Relaxed structures: P63/mmc C(0001) on Fdd2 Au2O3(110)

12 cells of C(0001) on 2 of Au2O3(110), with [1-210] along [001]; the film is strained by +4.4% and −2.3% in the plane and +0.3% along its normal. The learned potential PET-MAD placed the film on the substrate, for up to three pairs of terminations. DFT then relaxed up to 6 Å on each side of the interface, with the rest of the substrate held and the rest of the film rigid, and the same atoms of each slab alone.

The interface (Au48C96O72), relaxed in r2SCAN+rVV10:
216
Lattice="7.6936 0 0 0 8.315 0 0 0 50.4" pbc="T T F"
O 0.167 3.611 6.517
O 4.013 3.611 6.517
Au 0.316 5.36 7.416
Au 4.163 5.36 7.416
O 3.359 1.013 7.658
O 7.206 1.013 7.658
Au 2.754 2.865 7.836
Au 6.601 2.865 7.836
O 2.236 5.011 7.88
O 6.083 5.011 7.88
O 0.481 6.811 8.901
O 4.327 6.811 8.901
Au 0.859 0.483 9.023
Au 4.706 0.483 9.023
O 1.38 2.389 9.283
O 5.227 2.389 9.283
Au 1.891 5.619 9.838
Au 5.737 5.619 9.838
O 2.157 0.024 10.467
O 6.004 0.024 10.467
O 3.134 4.237 10.478
O 6.98 4.237 10.478
Au 1.898 2.879 11.193
Au 5.745 2.879 11.193
O 1.437 6.025 11.741
O 5.284 6.025 11.741
O 0.482 1.623 12.013
O 4.329 1.623 12.013
Au 0.94 7.958 11.954
Au 4.787 7.958 11.954
O 2.405 3.504 13.058
O 6.252 3.504 13.058
Au 2.864 5.484 13.118
Au 6.711 5.484 13.118
O 3.367 7.418 13.355
O 7.214 7.418 13.355
Au 3.825 2.235 13.863
Au 7.672 2.235 13.863
O 1.222 0.893 14.574
O 5.069 0.893 14.574
O 0.26 5.05 14.574
O 4.107 5.05 14.574
Au 3.825 7.865 15.285
Au 7.672 7.865 15.285
O 3.367 2.683 15.793
O 7.214 2.683 15.793
Au 2.864 4.617 16.03
Au 6.711 4.617 16.03
O 2.405 6.597 16.09
O 6.252 6.597 16.09
O 0.482 0.162 17.135
O 4.329 0.162 17.135
Au 0.94 2.143 17.195
Au 4.787 2.143 17.195
O 1.444 4.077 17.432
O 5.29 4.077 17.432
Au 1.902 7.209 17.94
Au 5.749 7.209 17.94
O 2.184 1.709 18.651
O 6.031 1.709 18.651
O 3.146 5.867 18.651
O 6.992 5.867 18.651
Au 1.902 4.524 19.362
Au 5.749 4.524 19.362
O 1.444 7.656 19.87
O 5.29 7.656 19.87
Au 0.94 1.275 20.107
Au 4.787 1.275 20.107
O 0.482 3.256 20.166
O 4.329 3.256 20.166
O 2.405 5.136 21.212
O 6.252 5.136 21.212
Au 2.864 7.116 21.271
Au 6.711 7.116 21.271
O 3.367 0.735 21.508
O 7.214 0.735 21.508
Au 3.825 3.868 22.016
Au 7.672 3.868 22.016
O 1.222 2.525 22.727
O 5.069 2.525 22.727
O 0.26 6.683 22.727
O 4.107 6.683 22.727
Au 3.825 1.183 23.439
Au 7.672 1.183 23.439
O 3.367 4.315 23.946
O 7.214 4.315 23.946
Au 2.864 6.249 24.183
Au 6.711 6.249 24.183
O 2.405 8.229 24.243
O 6.252 8.229 24.243
O 0.472 1.787 25.279
O 4.351 1.81 25.279
Au 0.943 3.756 25.328
Au 4.797 3.798 25.371
O 1.432 5.676 25.541
O 5.332 5.717 25.643
Au 1.89 0.531 26.072
Au 5.76 0.545 26.092
O 3.14 7.51 26.723
O 2.211 3.333 26.754
O 6.049 3.394 26.819
O 6.979 7.521 26.831
Au 1.917 6.127 27.426
Au 5.777 6.175 27.593
O 1.388 0.967 27.966
O 5.312 1.037 28.014
Au 1.015 2.917 28.267
Au 4.871 2.94 28.333
O 0.675 4.859 28.442
O 4.49 4.889 28.535
O 2.419 6.861 29.179
Au 3.017 0.506 29.299
Au 6.77 0.498 29.443
O 6.087 6.891 29.434
O 7.533 2.289 29.747
O 3.648 2.28 29.759
Au 3.478 5.516 30.181
Au 0.125 6.412 30.31
O 4.638 4.34 31.282
O 1.898 6.011 31.372
C 4.519 4.417 32.714
C 1.945 5.829 32.837
C 3.188 3.72 33.085
C 5.841 3.718 33.089
C 1.951 4.377 33.089
C 7.083 4.394 33.11
C 4.514 5.846 33.117
C 3.228 2.33 33.223
C 5.812 2.339 33.221
C 0.675 3.715 33.162
C 7.071 5.817 33.153
C 0.621 6.5 33.211
C 3.279 6.501 33.2
C 5.789 6.506 33.221
C 1.952 0.247 33.322
C 4.515 0.268 33.327
C 7.081 0.256 33.348
C 1.953 1.643 33.288
C 4.517 1.664 33.261
C 7.082 1.651 33.303
C 0.669 2.324 33.254
C 0.66 7.884 33.324
C 3.24 7.894 33.315
C 5.798 7.898 33.321
C 0.673 1.221 36.639
C 3.238 1.221 36.636
C 5.801 1.222 36.637
C 1.955 1.902 36.629
C 4.519 1.905 36.628
C 7.084 1.903 36.63
C 1.95 3.297 36.609
C 4.515 3.302 36.607
C 7.081 3.3 36.608
C 0.669 3.982 36.602
C 3.231 3.981 36.601
C 5.798 3.981 36.6
C 0.669 5.38 36.603
C 3.237 5.378 36.603
C 5.798 5.379 36.605
C 1.954 6.058 36.608
C 4.518 6.064 36.615
C 7.08 6.061 36.614
C 1.951 7.454 36.633
C 4.516 7.46 36.635
C 7.082 7.457 36.636
C 0.67 8.139 36.642
C 3.232 8.139 36.639
C 5.8 8.14 36.642
C 1.953 0.794 40.025
C 4.517 0.794 40.025
C 7.082 0.794 40.025
C 0.67 1.477 40.024
C 3.235 1.477 40.024
C 5.799 1.477 40.024
C 0.67 2.873 40.025
C 3.235 2.873 40.025
C 5.8 2.873 40.025
C 1.952 3.556 40.024
C 4.517 3.556 40.024
C 7.082 3.556 40.024
C 1.953 4.952 40.025
C 4.517 4.952 40.025
C 7.082 4.952 40.025
C 0.67 5.634 40.024
C 3.235 5.634 40.024
C 5.799 5.634 40.024
C 0.67 7.031 40.025
C 3.235 7.031 40.025
C 5.8 7.031 40.025
C 1.952 7.713 40.024
C 4.517 7.713 40.024
C 7.082 7.713 40.024
C 0.652 1.292 43.584
C 3.217 1.292 43.584
C 5.782 1.292 43.584
C 1.935 1.975 43.584
C 4.499 1.975 43.584
C 7.064 1.975 43.584
C 1.935 3.371 43.584
C 4.499 3.371 43.584
C 7.064 3.371 43.584
C 0.652 4.053 43.584
C 3.217 4.053 43.584
C 5.781 4.053 43.584
C 0.652 5.45 43.584
C 3.217 5.45 43.584
C 5.782 5.45 43.584
C 1.935 6.132 43.584
C 4.499 6.132 43.584
C 7.064 6.132 43.584
C 1.935 7.529 43.584
C 4.499 7.529 43.584
C 7.064 7.529 43.584
C 0.652 8.211 43.584
C 3.217 8.211 43.584
C 5.781 8.211 43.584

The strained slab of P63/mmc C(0001) alone (C96), relaxed in r2SCAN+rVV10:
96
Lattice="7.6936 0 0 0 8.315 0 0 0 24" pbc="T T F"
C 1.924 0.81 6.94
C 4.49 0.81 6.94
C 7.056 0.81 6.941
C 0.643 1.495 6.94
C 3.207 1.49 6.94
C 5.773 1.491 6.94
C 0.646 2.892 6.94
C 3.211 2.888 6.941
C 5.774 2.888 6.941
C 1.929 3.572 6.941
C 4.492 3.571 6.941
C 7.056 3.572 6.94
C 1.928 4.968 6.941
C 4.492 4.968 6.941
C 7.058 4.968 6.941
C 5.775 5.648 6.94
C 0.647 5.651 6.94
C 3.21 5.65 6.94
C 0.645 7.048 6.941
C 3.21 7.047 6.941
C 5.774 7.045 6.941
C 1.928 7.729 6.94
C 4.492 7.729 6.94
C 7.055 7.729 6.94
C 0.652 1.3 10.345
C 3.218 1.302 10.346
C 5.785 1.299 10.345
C 1.935 1.982 10.344
C 4.502 1.98 10.346
C 7.065 1.984 10.346
C 1.934 3.379 10.345
C 4.498 3.377 10.345
C 7.063 3.38 10.346
C 0.652 4.062 10.346
C 3.216 4.06 10.344
C 5.779 4.061 10.346
C 0.651 5.459 10.346
C 3.215 5.457 10.345
C 5.782 5.458 10.345
C 1.933 6.14 10.346
C 4.498 6.138 10.345
C 7.063 6.142 10.345
C 1.938 7.537 10.346
C 4.5 7.534 10.345
C 7.065 7.539 10.345
C 0.655 8.218 10.345
C 3.219 8.22 10.346
C 5.781 8.217 10.345
C 1.947 0.824 13.745
C 4.512 0.824 13.745
C 7.076 0.824 13.745
C 0.665 1.507 13.745
C 3.229 1.507 13.745
C 5.794 1.507 13.745
C 0.665 2.903 13.745
C 3.229 2.903 13.745
C 5.794 2.903 13.745
C 1.947 3.586 13.745
C 4.511 3.586 13.745
C 7.076 3.586 13.745
C 1.947 4.982 13.745
C 4.512 4.982 13.745
C 7.076 4.982 13.745
C 0.665 5.664 13.745
C 3.229 5.664 13.745
C 5.794 5.664 13.745
C 0.665 7.061 13.745
C 3.229 7.061 13.745
C 5.794 7.061 13.745
C 1.947 7.743 13.745
C 4.511 7.743 13.745
C 7.076 7.743 13.745
C 0.647 1.322 17.305
C 3.212 1.322 17.305
C 5.776 1.322 17.305
C 1.929 2.005 17.305
C 4.494 2.005 17.305
C 7.058 2.005 17.305
C 1.929 3.401 17.305
C 4.494 3.401 17.305
C 7.058 3.401 17.305
C 0.647 4.083 17.305
C 3.211 4.083 17.305
C 5.776 4.083 17.305
C 0.647 5.48 17.305
C 3.212 5.48 17.305
C 5.776 5.48 17.305
C 1.929 6.162 17.305
C 4.494 6.162 17.305
C 7.058 6.162 17.305
C 1.929 7.559 17.305
C 4.494 7.559 17.305
C 7.058 7.559 17.305
C 0.647 8.241 17.305
C 3.211 8.241 17.305
C 5.776 8.241 17.305
